Relaxed crystal structures

PbZr2O2 (I4/mmm), relaxed in PBEsol:
{"group": "I4/mmm", "cell": {"a": 3.664, "c": 11.879}, "sites": [["Pb", "2a", 0, 0, 0], ["Zr", "4e", 0, 0, 0.3461], ["O", "4d", 0, 0.5, 0.25]]}
